Crystal record: Zn3AsBr2Cl (Pm)

Zn3AsBr2Cl was built from Zn3AsCl3 (Pm; itself a constructed crystal) by replacing 66.7% of the Cl by Br in an ordered pattern.

Our DFT code relaxed the cell in r2SCAN, with our DFT code's soft PAW datasets, plane waves to 500 eV, Gaussian smearing of 0.02 eV. That geometry also served for the hybrid HSE06 (VASP). A copy was also relaxed with PBEsol (our DFT code) and the machine-learned potential PET-OMAD-S.

Computing times, on virtual CPUs of a shared AMD EPYC server
Method | k-points | One run
r2SCAN (our DFT code) | 4×7×4 | 81 s on 1 CPU
PBEsol (our DFT code) | 4×7×4 | 43 s on 1 CPU
B1WC (VASP) | 2×4×2 | not given
HSE06 (VASP) | 2×4×2 | not given
PET-OMAD-S | n/a | under 1 s on 1 CPU
One run is the wall time to compute the 7-atom cell from scratch, at fixed geometry with those k-points, plus any analysis of its bands, orbitals and charges, which differs between methods.

The formation energy's elemental references include the Br2 molecule.

Monoclinic, Pm (No. 6), with a = 6.650 Å, b = 4.096 Å, c = 6.989 Å, β = 90.9°
Cl 1a (0.855, 0, 0.700)
Br 1b (0.862, 1/2, 0.171), 1b (0.403, 1/2, 0.533)
Zn 1a (0.009, 0, 0.995), 1a (0.510, 0, 0.733), 1b (0.469, 1/2, 0.169)
As 1a (0.362, 0, 0.036)

Property | Method and value
Band gap (eV) | r2SCAN gives 1.70, HSE06 gives 2.20, PBEsol gives 1.13
Formation energy (eV/atom) | r2SCAN gives −0.878, PBEsol gives −0.714, PET-OMAD-S gives −0.708
Volume per atom (Å³) | r2SCAN gives 27.19, PBEsol gives 26.74, PET-OMAD-S gives 26.79
Mean static permittivity | r2SCAN gives 8.3
Bulk modulus (GPa) | PBEsol gives 23, PET-OMAD-S gives 22
Harmonic-mean electron mass (m_e) | r2SCAN gives 0.219, PBEsol gives 0.180
Harmonic-mean hole mass (m_e) | r2SCAN gives 0.33, PBEsol gives 0.28

In r2SCAN the gap is direct; the valence edge is mainly As p; the conduction edge is mainly Zn s.

At 0 K, r2SCAN finds no imaginary vibration at the zone centre. Its r2SCAN energy of mixing from Zn3AsCl3 and Zn3AsBr3 in the Pm structure is −3 meV/atom.